Relaxed structures from a DFT study of MoF2 adsorbed on Mo(110) precovered with 6.2 O per nm²

They can include metastable forms and reference structures, such as a clean host or a free molecule. Learned potentials proposed many of the starting structures, and made any amorphous part.

A slab (F2Mo65O7), relaxed in rev-vdW-DF2 with the first 32 atoms held:
74
Lattice="10.9074 0 0 -3.6358 10.2836 0 0 0 22.5" pbc="T T F"
Mo 0 0 6
Mo 2.727 0 6
Mo 5.454 0 6
Mo 8.181 0 6
Mo -0.909 2.571 6
Mo 1.818 2.571 6
Mo 4.545 2.571 6
Mo 7.272 2.571 6
Mo -1.818 5.142 6
Mo 0.909 5.142 6
Mo 3.636 5.142 6
Mo 6.363 5.142 6
Mo -2.727 7.713 6
Mo 0 7.713 6
Mo 2.727 7.713 6
Mo 5.454 7.713 6
Mo 0.909 1.285 8.226
Mo 3.636 1.285 8.226
Mo 6.363 1.285 8.226
Mo 9.089 1.285 8.226
Mo 0 3.856 8.226
Mo 2.727 3.856 8.226
Mo 5.454 3.856 8.226
Mo 8.181 3.856 8.226
Mo -0.909 6.427 8.226
Mo 1.818 6.427 8.226
Mo 4.545 6.427 8.226
Mo 7.272 6.427 8.226
Mo -1.818 8.998 8.226
Mo 0.909 8.998 8.226
Mo 3.636 8.998 8.226
Mo 6.363 8.998 8.226
Mo 2.719 0.023 10.399
Mo 9.071 5.139 10.435
Mo 6.35 5.159 10.444
Mo -3.633 10.279 10.419
Mo 1.816 10.277 10.445
Mo 4.559 10.273 10.438
Mo 1.817 2.558 10.482
Mo 4.537 2.577 10.493
Mo 7.267 2.557 10.496
Mo 10.002 2.559 10.492
Mo 0.914 5.143 10.458
Mo 3.617 5.14 10.497
Mo -0.005 7.747 10.453
Mo 2.738 7.709 10.514
Mo 5.466 7.714 10.498
Mo 8.173 7.695 10.458
Mo 5.441 3.875 12.641
Mo 8.077 3.902 12.637
Mo -0.897 6.393 12.634
Mo -1.868 9.041 12.601
Mo 0.831 9.056 12.617
Mo 6.479 1.24 12.697
Mo 9.201 1.232 12.703
Mo 0.996 1.285 12.684
Mo 3.712 1.289 12.666
Mo -0.022 3.892 12.66
Mo 7.315 6.347 12.705
Mo 4.616 6.355 12.704
Mo 1.738 6.483 12.728
Mo 3.575 9.045 12.698
Mo 6.322 9.03 12.688
Mo 2.618 3.943 12.824
O -0.382 2.298 13.834
O 5.107 2.293 13.816
O 7.841 2.28 13.823
O 4.992 8.052 13.832
O 2.144 8.156 13.837
O 2.357 2.252 13.868
O 3.125 5.532 13.902
Mo -1.745 7.626 14.627
F 7.406 6.709 14.864
F -0.332 8.241 15.695

A slab (F2Mo65O7), relaxed in rev-vdW-DF2 with the first 32 atoms held:
74
Lattice="10.9074 0 0 -3.6358 10.2836 0 0 0 22.5" pbc="T T F"
Mo 0 0 6
Mo 2.727 0 6
Mo 5.454 0 6
Mo 8.181 0 6
Mo -0.909 2.571 6
Mo 1.818 2.571 6
Mo 4.545 2.571 6
Mo 7.272 2.571 6
Mo -1.818 5.142 6
Mo 0.909 5.142 6
Mo 3.636 5.142 6
Mo 6.363 5.142 6
Mo -2.727 7.713 6
Mo 0 7.713 6
Mo 2.727 7.713 6
Mo 5.454 7.713 6
Mo 0.909 1.285 8.226
Mo 3.636 1.285 8.226
Mo 6.363 1.285 8.226
Mo 9.089 1.285 8.226
Mo 0 3.856 8.226
Mo 2.727 3.856 8.226
Mo 5.454 3.856 8.226
Mo 8.181 3.856 8.226
Mo -0.909 6.427 8.226
Mo 1.818 6.427 8.226
Mo 4.545 6.427 8.226
Mo 7.272 6.427 8.226
Mo -1.818 8.998 8.226
Mo 0.909 8.998 8.226
Mo 3.636 8.998 8.226
Mo 6.363 8.998 8.226
Mo 0.007 0.005 10.42
Mo 2.714 0.025 10.403
Mo 9.063 5.134 10.441
Mo 0.896 5.152 10.44
Mo 1.815 10.279 10.442
Mo 4.558 10.275 10.433
Mo -0.906 2.562 10.505
Mo 1.805 2.579 10.491
Mo 4.543 2.578 10.507
Mo 7.271 2.554 10.487
Mo 3.627 5.152 10.495
Mo 6.328 5.167 10.464
Mo 0.001 7.744 10.455
Mo 2.744 7.715 10.507
Mo 5.454 7.737 10.478
Mo 8.173 7.694 10.454
Mo 8.049 3.892 12.633
Mo -0.909 6.396 12.629
Mo -1.869 9.047 12.604
Mo 0.824 9.072 12.615
Mo 9.198 1.229 12.704
Mo 1.007 1.298 12.695
Mo 3.724 1.282 12.684
Mo 6.465 1.264 12.676
Mo -0.03 3.894 12.707
Mo 5.43 3.872 12.684
Mo 2.559 3.987 12.707
Mo 7.296 6.36 12.675
Mo 1.713 6.471 12.704
Mo 3.59 9.039 12.687
Mo 6.344 9.04 12.672
Mo 4.55 6.381 12.784
O 5.126 2.223 13.84
O 2.369 2.252 13.847
O 7.849 2.272 13.822
O 5.006 8.034 13.829
O 2.157 8.099 13.818
O -0.392 2.306 13.851
O 4.077 4.792 13.886
Mo -1.794 7.587 14.619
F 7.349 6.678 14.845
F -0.4 8.179 15.724

A slab (F2Mo65O7), relaxed in rev-vdW-DF2 with the first 32 atoms held:
74
Lattice="10.9074 0 0 -3.6358 10.2836 0 0 0 22.5" pbc="T T F"
Mo 0 0 6
Mo 2.727 0 6
Mo 5.454 0 6
Mo 8.181 0 6
Mo -0.909 2.571 6
Mo 1.818 2.571 6
Mo 4.545 2.571 6
Mo 7.272 2.571 6
Mo -1.818 5.142 6
Mo 0.909 5.142 6
Mo 3.636 5.142 6
Mo 6.363 5.142 6
Mo -2.727 7.713 6
Mo 0 7.713 6
Mo 2.727 7.713 6
Mo 5.454 7.713 6
Mo 0.909 1.285 8.226
Mo 3.636 1.285 8.226
Mo 6.363 1.285 8.226
Mo 9.089 1.285 8.226
Mo 0 3.856 8.226
Mo 2.727 3.856 8.226
Mo 5.454 3.856 8.226
Mo 8.181 3.856 8.226
Mo -0.909 6.427 8.226
Mo 1.818 6.427 8.226
Mo 4.545 6.427 8.226
Mo 7.272 6.427 8.226
Mo -1.818 8.998 8.226
Mo 0.909 8.998 8.226
Mo 3.636 8.998 8.226
Mo 6.363 8.998 8.226
Mo 1.806 2.572 10.44
Mo 3.66 5.167 10.412
Mo 0.009 7.707 10.431
Mo 2.689 7.739 10.449
Mo 5.438 7.702 10.443
Mo 2.722 0.006 10.489
Mo 5.436 0.001 10.468
Mo 8.158 0.004 10.505
Mo 4.555 2.567 10.476
Mo 7.261 2.569 10.489
Mo 9.995 2.577 10.469
Mo -1.812 5.143 10.483
Mo 6.383 5.132 10.51
Mo 0.891 5.161 10.493
Mo -2.7 7.688 10.466
Mo 7.241 10.253 10.456
Mo 2.745 3.91 12.588
Mo 1.856 6.436 12.59
Mo 4.479 6.495 12.575
Mo -1.781 8.968 12.574
Mo 0.892 1.275 12.721
Mo 3.602 1.339 12.675
Mo 9.057 1.3 12.655
Mo 0.018 3.779 12.69
Mo 8.261 3.787 12.713
Mo 5.417 3.922 12.701
Mo 7.22 6.453 12.684
Mo 0.903 9.04 12.703
Mo 3.685 9.027 12.681
Mo 6.42 8.959 12.663
Mo 6.245 1.349 12.796
Mo -0.938 6.432 12.799
O 5.762 5.597 13.834
O 0.533 7.332 13.85
O -3.063 9.863 13.827
O 5.104 9.992 13.835
O 6.782 2.932 13.892
O 8.604 5.462 13.872
O 2.308 9.968 13.889
Mo 1.861 2.73 14.527
F 3.413 1.516 14.891
F 0.231 3.856 14.887

A slab (F2Mo65O7), relaxed in rev-vdW-DF2 with the first 32 atoms held:
74
Lattice="10.9074 0 0 -3.6358 10.2836 0 0 0 22.5" pbc="T T F"
Mo 0 0 6
Mo 2.727 0 6
Mo 5.454 0 6
Mo 8.181 0 6
Mo -0.909 2.571 6
Mo 1.818 2.571 6
Mo 4.545 2.571 6
Mo 7.272 2.571 6
Mo -1.818 5.142 6
Mo 0.909 5.142 6
Mo 3.636 5.142 6
Mo 6.363 5.142 6
Mo -2.727 7.713 6
Mo 0 7.713 6
Mo 2.727 7.713 6
Mo 5.454 7.713 6
Mo 0.909 1.285 8.226
Mo 3.636 1.285 8.226
Mo 6.363 1.285 8.226
Mo 9.089 1.285 8.226
Mo 0 3.856 8.226
Mo 2.727 3.856 8.226
Mo 5.454 3.856 8.226
Mo 8.181 3.856 8.226
Mo -0.909 6.427 8.226
Mo 1.818 6.427 8.226
Mo 4.545 6.427 8.226
Mo 7.272 6.427 8.226
Mo -1.818 8.998 8.226
Mo 0.909 8.998 8.226
Mo 3.636 8.998 8.226
Mo 6.363 8.998 8.226
Mo 4.55 2.587 10.424
Mo 7.25 2.58 10.446
Mo 9.979 2.579 10.443
Mo -0.016 7.729 10.425
Mo 5.426 7.726 10.435
Mo 8.158 7.709 10.428
Mo 2.704 0.002 10.476
Mo 5.439 0.009 10.508
Mo 8.168 0.003 10.496
Mo 10.887 0 10.485
Mo 1.796 2.568 10.451
Mo 0.903 5.14 10.493
Mo 3.63 5.138 10.505
Mo 6.358 5.144 10.491
Mo 9.085 5.143 10.5
Mo 2.699 7.727 10.46
Mo 3.529 1.343 12.646
Mo 8.987 1.367 12.643
Mo 1.651 6.548 12.645
Mo 7.113 6.493 12.631
Mo -1.766 8.956 12.621
Mo 0.785 1.419 12.693
Mo 6.238 1.36 12.678
Mo 5.498 3.846 12.706
Mo 0.039 3.886 12.695
Mo 2.78 3.878 12.702
Mo 8.232 3.851 12.718
Mo -0.974 6.523 12.685
Mo 4.469 6.52 12.666
Mo 3.698 8.994 12.723
Mo 6.414 9.006 12.698
Mo 0.936 9.027 12.751
O -1.345 4.909 13.845
O 1.409 4.9 13.818
O 4.123 4.924 13.829
O 6.852 4.878 13.835
O 5.059 10.032 13.835
O -3.027 9.93 13.929
O 2.318 10.011 13.85
Mo 2.46 0.235 14.648
F 1.196 1.783 14.936
F 0.168 10.085 15.869

A slab (F2Mo65O7), relaxed in rev-vdW-DF2 with the first 32 atoms held:
74
Lattice="10.9074 0 0 -3.6358 10.2836 0 0 0 22.5" pbc="T T F"
Mo 0 0 6
Mo 2.727 0 6
Mo 5.454 0 6
Mo 8.181 0 6
Mo -0.909 2.571 6
Mo 1.818 2.571 6
Mo 4.545 2.571 6
Mo 7.272 2.571 6
Mo -1.818 5.142 6
Mo 0.909 5.142 6
Mo 3.636 5.142 6
Mo 6.363 5.142 6
Mo -2.727 7.713 6
Mo 0 7.713 6
Mo 2.727 7.713 6
Mo 5.454 7.713 6
Mo 0.909 1.285 8.226
Mo 3.636 1.285 8.226
Mo 6.363 1.285 8.226
Mo 9.089 1.285 8.226
Mo 0 3.856 8.226
Mo 2.727 3.856 8.226
Mo 5.454 3.856 8.226
Mo 8.181 3.856 8.226
Mo -0.909 6.427 8.226
Mo 1.818 6.427 8.226
Mo 4.545 6.427 8.226
Mo 7.272 6.427 8.226
Mo -1.818 8.998 8.226
Mo 0.909 8.998 8.226
Mo 3.636 8.998 8.226
Mo 6.363 8.998 8.226
Mo 5.478 0.017 10.448
Mo -0.901 2.56 10.431
Mo 1.815 2.579 10.402
Mo 4.539 2.568 10.438
Mo 7.275 2.566 10.42
Mo 2.724 0 10.483
Mo 8.176 0.014 10.502
Mo 10.901 0.013 10.476
Mo 0.909 5.138 10.509
Mo 3.635 5.141 10.496
Mo 6.366 5.132 10.498
Mo 9.083 5.108 10.465
Mo 0 7.713 10.475
Mo 2.713 7.725 10.478
Mo 5.441 7.715 10.45
Mo 8.172 7.71 10.477
Mo 3.553 1.352 12.575
Mo 0.871 1.305 12.659
Mo 6.303 1.344 12.658
Mo 9.02 1.317 12.69
Mo 0.103 3.805 12.674
Mo 2.82 3.83 12.686
Mo 8.284 3.819 12.668
Mo 5.566 3.855 12.681
Mo 1.742 6.488 12.737
Mo 4.441 6.479 12.681
Mo 7.168 6.489 12.67
Mo 3.688 8.939 12.678
Mo -1.809 8.951 12.657
Mo 6.409 8.963 12.673
Mo -0.977 6.453 12.761
Mo 0.891 9.03 12.766
O 7.651 0.301 13.816
O 10.468 0.288 13.826
O 4.891 0.481 13.82
O -1.267 4.752 13.845
O 1.471 4.793 13.832
O 4.182 4.851 13.837
O 6.928 4.859 13.827
Mo -0.156 7.842 14.667
F -1.733 9.028 14.879
F 1.162 6.918 15.644

A slab (Mo64O7), relaxed in rev-vdW-DF2 with the first 32 atoms held:
71
Lattice="10.9074 0 0 -3.6358 10.2836 0 0 0 22.5" pbc="T T F"
Mo 0 0 6
Mo 2.727 0 6
Mo 5.454 0 6
Mo 8.181 0 6
Mo -0.909 2.571 6
Mo 1.818 2.571 6
Mo 4.545 2.571 6
Mo 7.272 2.571 6
Mo -1.818 5.142 6
Mo 0.909 5.142 6
Mo 3.636 5.142 6
Mo 6.363 5.142 6
Mo -2.727 7.713 6
Mo 0 7.713 6
Mo 2.727 7.713 6
Mo 5.454 7.713 6
Mo 0.909 1.285 8.226
Mo 3.636 1.285 8.226
Mo 6.363 1.285 8.226
Mo 9.089 1.285 8.226
Mo 0 3.856 8.226
Mo 2.727 3.856 8.226
Mo 5.454 3.856 8.226
Mo 8.181 3.856 8.226
Mo -0.909 6.427 8.226
Mo 1.818 6.427 8.226
Mo 4.545 6.427 8.226
Mo 7.272 6.427 8.226
Mo -1.818 8.998 8.226
Mo 0.909 8.998 8.226
Mo 3.636 8.998 8.226
Mo 6.363 8.998 8.226
Mo 1.807 2.59 10.434
Mo 3.64 5.14 10.445
Mo 0.004 7.709 10.432
Mo 2.69 7.73 10.449
Mo 5.442 7.704 10.446
Mo 2.724 0.005 10.471
Mo -0.908 2.585 10.459
Mo 4.56 2.561 10.466
Mo 7.258 2.564 10.489
Mo 6.373 5.136 10.511
Mo 0.885 5.163 10.48
Mo 9.078 5.154 10.478
Mo -2.704 7.695 10.464
Mo 1.818 10.273 10.462
Mo 4.528 10.28 10.489
Mo 7.267 10.282 10.492
Mo 3.581 1.354 12.536
Mo 9.053 1.311 12.628
Mo 0.041 3.758 12.584
Mo 2.7 3.879 12.587
Mo 1.861 6.393 12.59
Mo 4.476 6.503 12.595
Mo -1.783 8.965 12.573
Mo 0.888 1.273 12.691
Mo 8.251 3.754 12.706
Mo 5.361 3.923 12.706
Mo 7.21 6.451 12.686
Mo 0.894 9.037 12.7
Mo 3.691 9.027 12.672
Mo 6.427 8.961 12.687
Mo 6.242 1.355 12.842
Mo -0.933 6.454 12.814
O 5.752 5.593 13.844
O 0.563 7.33 13.842
O -3.055 9.927 13.836
O 5.099 9.998 13.832
O 6.74 2.973 13.892
O 8.62 5.447 13.852
O 2.301 9.97 13.883
